Relaxed structures from a DFT study of the aqueous cleavage of the Si-N bond of Si(OH)3-NHSiF3 (a cluster model of silicon nitride) by H3PO4; 3 further explicit waters

They can include metastable forms and fragments. Learned potentials proposed many of the starting structures.

The reactants' complex (3 F, 13 H, 1 N, 10 O, 1 P and 2 Si atoms, singlet), relaxed in B3LYP-D4 in a continuum of water:
30
pbc="F F F"
O -0.859 -1.123 -0.982
Si -1.454 -1.176 0.549
O -2.443 -2.446 0.825
O -2.253 0.207 0.876
N -0.102 -1.47 1.574
Si 0.154 -2.592 2.773
F 0.244 -4.105 2.275
F 1.526 -2.302 3.526
F -0.984 -2.627 3.888
O 3.879 0.036 -0.73
P 2.323 0.303 -0.722
O 2.253 1.505 -1.715
O 1.704 -0.974 -1.397
O 1.735 0.575 0.62
O -1.689 0.636 -2.73
O -0.063 2.656 -1.797
O -0.428 2.224 0.832
H -1.249 -0.471 -1.646
H -3.371 -2.426 0.548
H -1.699 1.029 0.885
H 0.687 -0.828 1.387
H 4.173 -0.702 -0.167
H 1.353 1.983 -1.776
H 0.708 -1.086 -1.252
H -2.621 0.886 -2.642
H -1.177 1.437 -2.465
H -0.29 2.696 -0.831
H -0.085 3.568 -2.128
H 0.416 1.709 0.878
H -0.389 2.88 1.544

The products' complex (3 F, 13 H, 1 N, 10 O, 1 P and 2 Si atoms, singlet), relaxed in B3LYP-D4 in a continuum of water:
30
pbc="F F F"
O 2.669 -0.27 1.7
Si 1.054 -0.419 1.617
O 0.363 1.039 1.627
O 0.567 -1.408 2.829
N -0.198 2.03 -1.627
Si 1.159 2.739 -0.959
F 2.262 1.648 -0.603
F 1.814 3.714 -2.037
F 1 3.662 0.328
O 0.156 -1.964 -2.1
P -0.521 -1.636 -0.737
O -1.053 -3.028 -0.28
O -1.532 -0.545 -0.801
O 0.652 -1.265 0.258
O -1.445 -3.235 2.244
O 0.588 0.06 -3.614
O -2.26 1.042 1.28
H 3.103 0.392 1.141
H -0.633 1.119 1.553
H -2.306 -2.885 2.522
H -0.865 2.634 -2.111
H 0.349 -1.161 -2.712
H -0.685 1.258 -1.155
H 0.681 -1.132 3.752
H -1.261 -3.122 0.723
H -0.779 -2.601 2.595
H 1.53 0.165 -3.826
H 0.366 0.828 -3.035
H -2.604 1.883 0.939
H -2.168 0.458 0.489

An intermediate (3 F, 13 H, 1 N, 10 O, 1 P and 2 Si atoms, singlet), relaxed in B3LYP-D4 in a continuum of water:
30
pbc="F F F"
O -0.065 -1.831 1.822
Si 0.359 -0.225 1.576
O -0.913 0.89 1.457
O 0.65 0.184 3.21
N 1.946 0.156 0.964
Si 2.478 0.05 -0.617
F 2.459 -1.383 -1.323
F 1.859 1.064 -1.682
F 4.037 0.434 -0.617
O -2.416 0.026 -0.493
P -1.2 -0.657 -1.221
O -1.563 -2.115 -1.575
O 0.007 -0.56 -0.3
O -0.978 0.017 -2.588
O -0.946 -3.768 0.209
O -0.834 2.51 -2.64
O -0.317 3.162 -0.095
H -0.076 -2.084 2.758
H -1.175 1.275 2.308
H 1.396 -0.252 3.644
H 2.632 0.474 1.648
H -0.651 2.797 -1.7
H -1.326 -2.844 -0.856
H -0.93 1.073 -2.611
H -0.552 -3.124 0.859
H -0.213 -4.335 -0.079
H -2.096 0.477 0.344
H -1.687 2.906 -2.877
H -0.517 2.371 0.453
H 0.634 3.312 0.022

An intermediate (3 F, 13 H, 1 N, 10 O, 1 P and 2 Si atoms, singlet), relaxed in B3LYP-D4 in a continuum of water:
30
pbc="F F F"
O -1.083 -1.057 1.774
Si -0.048 -0.169 0.862
O -0.482 1.423 0.528
O 0.754 0.373 2.511
N 1.518 -0.743 0.378
Si 1.878 -1.464 -1.086
F 1.116 -2.822 -1.431
F 1.73 -0.558 -2.388
F 3.423 -1.877 -1.067
O -2.745 0.712 -0.846
P -1.878 -0.362 -1.639
O -2.71 -1.534 -1.996
O -0.665 -0.684 -0.726
O -1.31 0.343 -2.924
O 2.524 2.248 2.427
O 0.17 2.35 -2.073
O -2.844 -2.77 0.544
H -1.707 -1.667 1.306
H -0.375 2.079 1.233
H 1.449 1.117 2.504
H 2.278 -0.715 1.058
H 1.113 2.22 -2.261
H 0.162 0.504 3.27
H -0.708 1.129 -2.704
H 2.47 2.719 1.579
H 3.426 1.887 2.453
H -2.175 1.306 -0.303
H 0.074 2.17 -1.112
H -2.48 -3.668 0.527
H -2.874 -2.49 -0.398

An intermediate (3 F, 13 H, 1 N, 10 O, 1 P and 2 Si atoms, singlet), relaxed in B3LYP-D4 in a continuum of water:
30
pbc="F F F"
O 2.307 0.356 -0.01
Si 0.661 0.288 -0.017
O -0.271 1.175 0.991
O 0.634 -1.245 0.993
N 0.752 1.934 -1.197
Si 2.089 2.031 -2.288
F 3.388 2.596 -1.594
F 2.386 0.637 -2.966
F 1.75 3.028 -3.475
O -1.097 -1.241 -3.418
P -1.413 -0.37 -2.108
O -2.531 -1.072 -1.4
O -1.56 1.084 -2.453
O -0.066 -0.541 -1.255
O -1.806 -2.153 0.929
O 0.884 -0.997 3.553
O -1.673 -0.199 2.903
H 2.792 -0.389 0.374
H -0.761 0.723 1.722
H -0.263 -1.722 0.955
H -0.159 1.904 -1.72
H -0.454 -0.828 -4.02
H 0.709 2.759 -0.584
H 0.857 -1.155 1.984
H -2.158 -1.826 0.052
H -1.992 -3.104 0.967
H -0.031 -0.64 3.62
H 1.465 -0.278 3.85
H -2.477 0.185 3.284
H -1.961 -0.942 2.328

An intermediate (3 F, 13 H, 1 N, 10 O, 1 P and 2 Si atoms, singlet), relaxed in B3LYP-D4 in a continuum of water:
30
pbc="F F F"
O 1.719 -0.66 0.072
Si 0.517 0.004 -0.871
O -0.955 0.278 -0.158
O 0.69 0.06 -2.512
N -0.309 -1.851 -1.196
Si -2.016 -1.71 -1.468
F -2.48 -2.988 -2.3
F -2.466 -0.494 -2.373
F -2.865 -1.773 -0.135
O 0.808 3.437 1.144
P 1.741 2.472 0.518
O 2.958 3.293 -0.084
O 2.345 1.442 1.555
O 1.153 1.627 -0.636
O -1.764 2.715 0.492
O -0.921 -0.843 2.442
O -0.133 -3.201 1.273
H 1.685 -1.586 0.351
H -1.261 1.213 0.03
H 1.067 0.884 -2.856
H 0.173 -2.339 -1.961
H -0.894 3.108 0.745
H 3.653 2.756 -0.505
H 2.293 0.51 1.204
H -2.071 3.24 -0.264
H 0.734 -3.474 1.607
H -1.81 -0.877 2.827
H -1.034 -0.388 1.58
H -0.389 -2.414 1.816
H -0.168 -2.442 -0.336
